Relaxed point defects in CuHf15Sr16O45F3 (P1)

Each is one defect in a periodic cell, named by the atoms that it adds and removes. Nearby atoms may have rearranged, and its site needn't be the most stable one. Unless it was free, the lattice is the bulk crystal's, which may come from another functional.

One Cu vacancy (Cu3F12Hf60O180Sr64, charge -1), relaxed in r2SCAN:
319
Lattice="-11.5359 -11.6312 0.0129 11.5423 -11.6375 0.0106 11.5375 -0.0203 16.3568" pbc="T T T"
Hf 0.015 -20.38 0.036
Hf -2.883 -17.456 0.026
Hf 2.876 -17.447 0.016
Hf 5.766 -14.566 0.018
Hf -2.892 -11.623 0.022
Hf -0.012 -8.749 0.032
Hf 0.036 -2.913 0.135
O 4.138 -15.817 0.208
Hf 0.031 -14.549 0.153
O -1.253 -7.092 0.218
O 4.165 -4.197 0.238
O -1.28 -18.748 0.272
O 4.476 -18.713 0.264
O -1.576 -15.846 0.335
O -7.029 -12.891 0.285
O -1.279 -12.941 0.32
O 4.503 -12.915 0.272
O 10.273 -12.949 0.302
O -7.426 -9.982 0.285
O -1.637 -9.997 0.326
O 4.115 -9.993 0.286
O 9.912 -10.01 0.303
O 4.498 -7.094 0.31
O -1.564 -4.208 0.306
O 6.206 -9.001 1.905
O -5.434 -8.789 1.893
O 2.487 -17.435 2.045
Sr 8.61 -14.481 2.023
Sr -2.92 -14.446 2.028
Sr 2.997 -14.44 2.035
Sr 0.002 -11.454 2.002
Sr 11.54 -11.461 1.996
O -3.197 -5.909 2.032
O 2.485 -5.815 2.035
Sr -0.047 -5.721 2.05
Sr 5.718 -5.612 2.034
Sr 2.99 -2.776 2.023
O 0.401 -20.454 2.069
O -3.259 -17.548 2.061
Sr -0.034 -17.36 2.074
O -5.46 -14.63 2.065
O 0.464 -14.641 2.088
O 6.061 -14.646 2.064
O -9.008 -11.758 2.078
O 2.53 -11.767 2.074
O -3.31 -11.668 2.073
O 8.262 -11.694 2.062
Sr 5.723 -11.427 2.103
O 0.407 -8.818 2.061
Sr 8.638 -8.606 2.083
Sr 3.015 -8.507 2.103
O 0.471 -2.997 2.072
Sr 3.133 -20.117 2.171
Sr 5.812 -17.586 2.159
Sr -5.833 -11.267 2.164
Sr -3.057 -8.602 2.216
Cu 6.014 -8.122 3.592
O -1.203 -12.897 3.74
F 4.038 -21.692 3.834
O -1.218 -18.71 3.839
O 4.402 -18.617 3.833
O -1.632 -15.785 3.772
O 9.928 -15.776 3.761
O 10.351 -12.893 3.756
F 4.028 -10.045 3.799
O 9.875 -10.001 3.843
O -1.175 -7.054 3.843
O 4.415 -7.009 3.792
O 4.067 -15.72 3.925
O 4.545 -12.851 3.884
O -6.991 -12.834 3.883
O -1.663 -9.996 3.854
O 4.102 -4.112 3.868
Hf 0.005 -20.365 4.096
Hf 2.885 -17.434 4.117
Hf -0.016 -14.598 4.143
Hf 5.767 -14.576 4.113
Hf 2.809 -11.751 4.133
Hf -2.778 -11.741 4.078
Hf 8.76 -11.747 4.072
Hf 14.341 -11.748 4.137
Hf -0.001 -8.73 4.087
Hf -2.855 -5.84 4.113
Hf 2.884 -5.807 4.1
Hf 8.661 -5.832 4.109
Hf -0.014 -2.962 4.128
Hf 5.767 -2.901 4.108
O 7.435 -13.315 4.331
O 7.012 -4.548 4.348
O 1.603 -19.089 4.383
O 1.193 -16.189 4.449
O 7.02 -16.201 4.351
O -4.101 -13.303 4.352
F -4.482 -10.516 4.417
O 1.261 -10.387 4.376
O 12.797 -10.391 4.38
O 1.621 -7.466 4.375
O -3.959 -7.416 4.404
O 1.224 -4.554 4.427
O 1.635 -1.683 4.441
O 1.627 -13.312 4.451
F 7.05 -10.529 4.451
O 7.544 -7.423 4.535
Sr 5.82 -17.929 5.87
Sr 5.825 -6.124 6.016
Sr 2.876 -20.482 6.1
O -0.457 -14.415 6.124
O 11.088 -14.433 6.122
O -2.52 -11.606 6.126
O 9.022 -11.619 6.127
O 3.274 -11.484 6.14
O 14.809 -11.489 6.144
Sr -2.98 -8.908 6.065
Sr 2.867 -8.857 6.098
Sr 8.598 -8.929 6.114
O -0.372 -8.679 6.137
O 11.173 -8.682 6.137
Sr 0.034 -6.01 6.134
O 5.426 -2.799 6.148
Sr 0.034 -17.645 6.151
O 3.277 -17.417 6.17
O 9.075 -17.301 6.164
Sr 2.889 -14.756 6.181
Sr -2.952 -14.717 6.187
Sr 8.579 -14.728 6.178
O 5.442 -14.42 6.159
Sr -5.763 -11.795 6.172
Sr 0.028 -11.769 6.208
Sr 5.778 -11.831 6.17
Sr 11.564 -11.782 6.208
F 5.326 -8.702 6.246
O 3.281 -5.773 6.151
O 9.066 -5.66 6.151
Sr 2.876 -3.121 6.175
F 5.337 -20.401 6.275
O 1.283 -16.196 7.812
O 7.042 -10.349 7.843
O 1.281 -4.56 7.795
O 1.63 -19.107 7.921
O 7.367 -19.113 7.866
O 7.005 -16.222 7.924
O -4.161 -13.269 7.95
O 13.136 -13.253 7.859
O 1.598 -13.244 7.854
O -4.497 -10.351 7.858
O 1.626 -7.472 7.901
O 7.367 -7.467 7.869
O 6.999 -4.588 7.903
O 7.378 -13.274 7.957
O 1.292 -10.338 7.953
O 12.828 -10.346 7.953
Hf 2.891 -17.469 8.186
Hf 8.643 -17.46 8.174
Hf 0.007 -14.572 8.172
Hf 5.771 -14.59 8.194
Hf 11.539 -14.58 8.174
Hf 2.887 -11.655 8.198
Hf 8.646 -11.654 8.188
Hf 14.423 -11.658 8.202
Hf -2.89 -11.645 8.189
Hf -0.012 -8.717 8.168
Hf 11.535 -8.724 8.171
Hf 2.879 -5.833 8.177
Hf 8.654 -5.821 8.17
Hf 5.768 -2.941 8.191
Hf 5.805 -20.389 8.343
Hf 5.802 -8.749 8.317
O 4.491 -12.942 8.448
O 16.029 -12.946 8.448
O -1.601 -10.032 8.433
O 9.932 -10.031 8.426
O 10.268 -7.102 8.448
O 4.49 -18.797 8.497
O 10.27 -18.736 8.465
O 4.135 -15.833 8.502
O 9.88 -15.826 8.473
O -1.275 -12.92 8.498
O 10.265 -12.923 8.497
O 15.739 -10.059 8.524
O 4.198 -10.044 8.504
O 4.495 -7.146 8.477
O 4.138 -4.202 8.479
O 9.88 -4.185 8.458
O 0.435 -14.817 10.089
O 11.968 -14.824 10.09
Sr 8.76 -20.25 10.219
Sr 5.765 -17.29 10.176
O 6.156 -14.645 10.244
O 14.044 -11.752 10.236
O 2.51 -11.743 10.232
O -3.284 -11.641 10.222
Sr 5.73 -11.555 10.243
O 8.257 -11.641 10.222
Sr 17.272 -11.562 10.25
Sr -0.05 -11.442 10.219
Sr 11.484 -11.447 10.224
O 0.3 -8.804 10.233
O 11.842 -8.812 10.234
Sr 2.847 -8.646 10.197
Sr 8.753 -8.613 10.211
Sr 14.389 -8.648 10.203
O 8.296 -5.958 10.241
O 2.477 -5.884 10.23
Sr 5.767 -5.656 10.169
O 6.158 -3.013 10.229
O 6.241 -20.469 10.278
O 8.292 -17.602 10.256
O 2.49 -17.523 10.25
Sr 11.484 -17.247 10.287
Sr 2.868 -14.425 10.271
Sr 14.399 -14.434 10.267
Sr 8.778 -14.333 10.284
O 6.236 -8.832 10.251
Sr 11.491 -5.608 10.275
Sr 8.781 -2.698 10.274
Cu 0.244 -13.944 11.781
Cu 11.777 -13.95 11.783
O 4.57 -18.728 11.937
O 4.149 -9.99 11.93
O 15.686 -9.993 11.944
O 4.559 -7.092 11.907
F 9.79 -15.873 11.977
O 4.104 -15.823 12.031
O 15.643 -15.829 12.019
O 4.55 -12.902 12.011
O 16.088 -12.911 12.011
O -1.36 -12.839 11.974
O 10.174 -12.843 11.986
O 9.873 -9.946 12.049
F 9.795 -4.237 11.958
O 9.874 -21.58 12.06
O 10.306 -18.676 12.069
O 10.308 -7.045 12.052
Hf 2.983 -5.928 12.243
Hf 8.656 -23.271 12.298
Hf 11.54 -20.371 12.306
Hf 2.992 -17.564 12.26
Hf 8.569 -17.573 12.317
Hf 5.765 -14.557 12.275
Hf 2.896 -11.656 12.295
Hf 14.433 -11.666 12.296
Hf 8.651 -11.632 12.291
Hf 5.751 -8.788 12.305
Hf 17.292 -8.798 12.318
Hf 11.538 -8.737 12.296
Hf 8.572 -5.936 12.303
Hf 5.763 -2.929 12.266
O 1.247 -10.373 12.522
O 12.786 -10.378 12.524
O 1.659 -7.496 12.51
O 13.199 -7.497 12.52
O 7.023 -4.583 12.539
O 7.373 -1.653 12.536
O 7.4 -19.143 12.636
F 12.807 -16.355 12.62
O 7.023 -16.214 12.558
O 7.374 -13.283 12.552
O 6.988 -10.38 12.608
O 18.527 -10.39 12.613
O 7.403 -7.509 12.607
F 12.815 -4.721 12.622
O 13.31 -13.252 12.72
O 1.777 -13.246 12.717
Sr 0.06 -11.944 14.203
Sr 11.593 -11.943 14.207
O 11.2 -20.272 14.341
O 14.777 -17.432 14.296
O 9.041 -17.307 14.321
Sr 14.373 -14.752 14.307
Sr 2.831 -14.748 14.303
Sr 8.629 -14.676 14.282
O 5.407 -14.494 14.324
O 16.954 -14.511 14.319
Sr 17.34 -11.853 14.331
Sr 5.802 -11.823 14.329
O 9.038 -11.588 14.344
O 20.589 -11.611 14.333
O 3.3 -11.48 14.336
O 14.835 -11.491 14.336
O 5.305 -8.611 14.267
O 11.201 -8.65 14.332
O 16.853 -8.624 14.296
O 14.794 -5.807 14.298
O 9.055 -5.668 14.295
Sr 8.628 -3.045 14.277
Sr 8.654 -20.582 14.371
Sr 5.798 -17.601 14.396
Sr 11.55 -17.645 14.361
F 11.083 -14.516 14.439
Sr 2.817 -8.894 14.361
Sr 8.647 -8.938 14.361
Sr 14.351 -8.914 14.362
Sr 5.782 -5.958 14.381
Sr 11.549 -6.017 14.354
F 11.097 -2.887 14.42
O 7.367 -19.07 16.037
O 12.8 -16.165 16.024
O 7.044 -10.37 16.008
O 18.594 -10.387 15.973
O 7.359 -7.413 15.999
O 12.816 -4.534 16.015
O 13.127 -19.077 16.11
O 7.061 -16.162 16.133
O 1.605 -13.284 16.055
O 7.406 -13.295 16.087
O 13.13 -13.288 16.056
O 18.93 -13.299 16.099
O 1.231 -10.411 16.08
O 12.771 -10.413 16.091
O 13.147 -7.464 16.118
O 7.086 -4.519 16.09
Hf 17.313 -8.77 16.347
Hf 5.767 -8.746 16.338
Hf 5.768 -14.53 16.364
Hf 14.426 -11.653 16.358
Hf 20.19 -11.667 16.363
Hf 2.89 -11.637 16.36
Hf 8.664 -5.847 16.356
Hf 14.415 -5.844 16.361

One Sr vacancy (Cu4F12Hf60O180Sr63, charge -2), relaxed in r2SCAN:
319
Lattice="-11.5359 -11.6312 0.0129 11.5423 -11.6375 0.0106 11.5375 -0.0203 16.3568" pbc="T T T"
Hf 0.01 -20.379 0.039
Hf -2.876 -17.454 0.034
Hf 2.887 -17.451 0.023
Hf 0.004 -8.741 0.018
Hf -2.884 -5.816 0.014
Hf 2.881 -5.814 0.007
Hf 0.035 -2.912 0.133
O 4.175 -15.822 0.236
Hf 0.037 -14.556 0.155
O -1.268 -18.735 0.273
O 4.506 -18.721 0.319
O -1.57 -15.843 0.335
O -7.031 -12.897 0.258
O -1.267 -12.945 0.304
O 4.507 -12.896 0.275
O 10.269 -12.949 0.3
O -7.429 -9.977 0.288
O -1.628 -9.999 0.307
O 4.115 -9.981 0.292
O 9.905 -9.998 0.292
O -1.274 -7.103 0.264
O 4.501 -7.087 0.314
O -1.573 -4.209 0.318
O 4.162 -4.192 0.253
O -5.317 -8.999 1.9
O 6.22 -8.993 1.905
O 2.521 -17.39 2.036
Sr 5.716 -17.228 2.045
Sr -2.91 -14.451 2.039
Sr 2.981 -14.433 2.041
Sr 8.632 -14.438 2.039
Sr 0.001 -11.457 2.001
Sr 11.553 -11.453 2.022
O -3.257 -5.904 2.046
O 2.483 -5.816 2.037
Sr 5.718 -5.606 2.048
O 0.375 -20.454 2.06
O -3.263 -17.542 2.063
Sr 0 -17.399 2.122
O -5.452 -14.604 2.061
O 0.461 -14.631 2.09
O 6.085 -14.595 2.059
O -9.009 -11.787 2.055
O 2.529 -11.753 2.076
O -3.274 -11.692 2.062
O 8.258 -11.692 2.059
Sr -5.823 -11.426 2.102
Sr 5.727 -11.413 2.111
O 0.389 -8.813 2.059
Sr -2.899 -8.585 2.089
Sr 8.663 -8.597 2.103
Sr 3.01 -8.495 2.104
Sr -0.039 -5.709 2.066
O 0.454 -3.012 2.068
Sr 2.98 -2.753 2.054
Sr 3.038 -20.13 2.191
Cu 6.008 -19.763 3.599
Cu 6.01 -8.118 3.593
O -1.199 -12.892 3.748
O 10.326 -12.909 3.744
F -7.426 -10.146 3.679
O -1.253 -18.739 3.841
O 4.452 -18.586 3.767
O -1.615 -15.794 3.777
O 9.922 -15.793 3.773
O -1.66 -9.993 3.837
F 4.025 -10.03 3.798
O -1.217 -7.065 3.822
O 4.4 -7.017 3.792
O 4.107 -15.722 3.866
O -7.009 -12.866 3.868
O 4.541 -12.832 3.888
O 9.862 -9.99 3.851
O 4.114 -4.123 3.863
Hf 0.056 -20.372 4.131
Hf 2.893 -17.45 4.14
Hf 8.662 -17.458 4.122
Hf -0.012 -14.593 4.148
Hf -5.77 -14.522 4.127
Hf 5.767 -14.54 4.127
Hf -2.776 -11.731 4.076
Hf 2.805 -11.733 4.135
Hf 8.767 -11.721 4.078
Hf -0.009 -8.722 4.094
Hf 2.884 -5.796 4.107
Hf 8.668 -5.84 4.116
Hf -0.007 -2.95 4.128
O 1.532 -18.987 4.225
Hf 14.337 -11.701 4.157
O 12.708 -10.476 4.249
O -4.099 -13.295 4.338
O 7.431 -13.292 4.346
O 7.019 -4.54 4.344
O 1.237 -16.154 4.443
O 7.015 -16.18 4.356
O 1.623 -13.292 4.447
F -4.477 -10.519 4.45
O 1.258 -10.372 4.378
O 1.601 -7.45 4.373
O 1.217 -4.554 4.42
O 1.636 -1.689 4.382
F 7.041 -10.523 4.453
O -3.982 -7.423 4.51
O 7.523 -7.408 4.55
Sr 5.788 -17.843 6.003
Sr 5.824 -6.109 6.021
Sr 0.065 -17.657 6.147
O -0.458 -14.406 6.123
O 11.103 -14.421 6.121
O -2.506 -11.606 6.128
O 9.033 -11.613 6.128
O 3.273 -11.469 6.141
Sr -2.985 -8.922 6.128
Sr 8.614 -8.91 6.119
Sr 2.864 -8.84 6.097
O -0.379 -8.668 6.138
O 11.167 -8.682 6.138
Sr 0.025 -5.991 6.135
O 5.435 -2.788 6.149
O 3.29 -17.302 6.16
O 9.067 -17.293 6.163
Sr -2.957 -14.713 6.184
Sr 2.881 -14.739 6.18
Sr 8.591 -14.706 6.185
O 5.432 -14.414 6.16
Sr 0.029 -11.769 6.212
Sr 5.78 -11.815 6.181
Sr 11.593 -11.755 6.213
Sr -5.808 -11.742 6.176
O 14.763 -11.691 6.15
O 3.28 -5.769 6.152
O 9.077 -5.655 6.152
Sr 2.881 -3.046 6.174
F 5.533 -20.393 6.257
F 5.317 -8.699 6.252
O 1.297 -16.16 7.795
O 7.037 -10.342 7.847
O 1.278 -4.557 7.797
O 7.378 -19.101 7.927
O 7 -16.218 7.911
O 13.133 -13.259 7.902
O 1.594 -13.228 7.858
O -4.483 -10.354 7.886
O 1.624 -7.463 7.898
O 7.347 -7.451 7.866
O 6.999 -4.58 7.901
O -4.153 -13.269 7.953
O 7.374 -13.262 7.95
O 1.292 -10.328 7.95
O 1.519 -18.982 8.084
O 12.757 -10.41 8.081
Hf 11.575 -8.727 8.149
Hf 2.891 -17.481 8.16
Hf 8.645 -17.452 8.18
Hf 0.01 -14.572 8.174
Hf 5.767 -14.58 8.202
Hf 11.547 -14.566 8.181
Hf -2.891 -11.649 8.192
Hf 2.885 -11.645 8.202
Hf 8.655 -11.638 8.189
Hf 14.419 -11.612 8.182
Hf -0.01 -8.709 8.172
Hf 2.878 -5.819 8.175
Hf 8.657 -5.821 8.167
Hf 5.765 -2.924 8.193
Hf 5.76 -20.391 8.307
Hf 5.801 -8.741 8.321
O 4.491 -12.931 8.447
O -1.6 -10.025 8.433
O 9.916 -10.019 8.424
O 10.221 -7.134 8.445
O 4.5 -18.771 8.499
O 10.273 -18.726 8.461
O 4.148 -15.823 8.506
O 9.879 -15.816 8.469
O 16.022 -12.955 8.468
O -1.268 -12.916 8.505
O 10.257 -12.924 8.5
O 4.196 -10.037 8.512
O 4.487 -7.143 8.482
O 4.144 -4.202 8.482
O 9.885 -4.187 8.457
O 15.786 -10.112 8.594
O 0.432 -14.834 10.091
O 11.965 -14.832 10.098
Sr 8.727 -20.244 10.202
Sr 5.764 -17.296 10.173
O 6.167 -14.64 10.246
Sr 14.401 -14.403 10.246
O 2.509 -11.735 10.235
O -3.273 -11.647 10.227
O 8.254 -11.639 10.224
Sr 5.735 -11.549 10.242
Sr 17.268 -11.548 10.238
Sr -0.051 -11.434 10.22
Sr 11.504 -11.436 10.206
O 0.309 -8.793 10.235
O 11.816 -8.803 10.25
Sr 2.851 -8.633 10.2
Sr 8.774 -8.606 10.195
Sr 14.381 -8.632 10.17
O 2.483 -5.887 10.236
O 8.289 -5.947 10.247
Sr 11.526 -5.657 10.225
Sr 5.767 -5.647 10.161
O 6.168 -3.013 10.233
O 6.224 -20.448 10.27
O 8.305 -17.574 10.264
O 2.535 -17.465 10.26
Sr 11.486 -17.243 10.286
Sr 2.865 -14.448 10.265
Sr 8.786 -14.329 10.282
O 14.057 -11.768 10.251
O 6.237 -8.826 10.259
Sr 8.791 -2.702 10.272
Cu 0.247 -13.948 11.776
Cu 11.785 -13.943 11.782
O 4.148 -9.979 11.944
O 4.568 -7.086 11.923
O 4.578 -18.712 11.955
F 9.797 -15.86 11.991
O 15.643 -15.818 12.02
O 4.555 -12.894 12.012
O 16.097 -12.897 12.026
O -1.353 -12.836 11.985
O 10.177 -12.842 11.984
O 15.676 -9.974 11.958
F 9.793 -4.229 11.975
O 9.876 -21.571 12.053
O 10.313 -18.665 12.073
O 4.111 -15.807 12.05
O 9.867 -9.935 12.066
O 10.311 -7.028 12.059
Hf 2.99 -5.92 12.247
Hf 8.661 -23.265 12.296
Hf 11.54 -20.363 12.306
Hf 8.576 -17.564 12.319
Hf 2.996 -17.549 12.259
Hf 5.771 -14.553 12.275
Hf 2.896 -11.654 12.296
Hf 14.431 -11.657 12.287
Hf 8.658 -11.629 12.286
Hf 5.758 -8.785 12.311
Hf 17.294 -8.787 12.299
Hf 11.539 -8.731 12.291
Hf 8.575 -5.929 12.3
Hf 5.765 -2.919 12.26
O 1.246 -10.367 12.525
O 12.785 -10.369 12.539
O 1.664 -7.489 12.518
O 13.2 -7.483 12.513
O 7.377 -1.646 12.542
O 7.405 -19.134 12.631
F 12.818 -16.352 12.641
O 7.03 -16.205 12.565
O 7.377 -13.277 12.559
O 6.99 -10.377 12.611
O 18.534 -10.378 12.603
O 7.4 -7.499 12.62
F 12.821 -4.709 12.635
O 7.024 -4.574 12.552
O 1.777 -13.243 12.717
O 13.312 -13.243 12.732
Sr 11.599 -11.95 14.207
Sr 0.061 -11.944 14.203
O 11.199 -20.258 14.341
O 14.804 -17.433 14.306
O 9.045 -17.301 14.326
Sr 2.837 -14.74 14.306
Sr 8.639 -14.672 14.281
Sr 14.374 -14.747 14.305
O 5.412 -14.496 14.325
O 16.95 -14.496 14.319
Sr 5.797 -11.828 14.32
Sr 17.338 -11.826 14.312
O 9.054 -11.599 14.338
O 20.594 -11.597 14.332
O 3.297 -11.476 14.334
O 14.837 -11.481 14.342
Sr 14.367 -8.905 14.348
O 5.324 -8.617 14.293
O 11.195 -8.619 14.335
O 16.869 -8.623 14.294
Sr 11.544 -6.002 14.345
O 14.8 -5.797 14.306
O 9.04 -5.667 14.311
Sr 8.634 -3.038 14.268
Sr 8.65 -20.576 14.366
Sr 5.803 -17.604 14.391
Sr 11.549 -17.641 14.37
F 11.097 -14.528 14.439
Sr 2.821 -8.901 14.361
Sr 8.646 -8.942 14.354
Sr 5.799 -5.965 14.381
F 11.091 -2.897 14.418
O 7.375 -19.067 16.035
O 12.822 -16.162 16.022
O 1.596 -13.285 16.042
O 7.054 -10.382 15.971
O 18.59 -10.387 15.974
O 7.37 -7.433 16.024
O 12.811 -4.536 16.016
O 13.145 -19.082 16.126
O 7.061 -16.164 16.134
O 7.403 -13.294 16.09
O 13.139 -13.286 16.065
O 18.943 -13.293 16.079
O 1.23 -10.406 16.074
O 12.771 -10.407 16.091
O 13.15 -7.46 16.118
O 7.06 -4.524 16.12
Hf 17.319 -8.762 16.349
Hf 5.768 -14.542 16.361
Hf 17.31 -14.536 16.355
Hf 8.653 -11.654 16.364
Hf 20.195 -11.654 16.362
Hf 2.882 -11.636 16.368
Hf 14.427 -11.64 16.356
Hf 5.772 -8.76 16.352
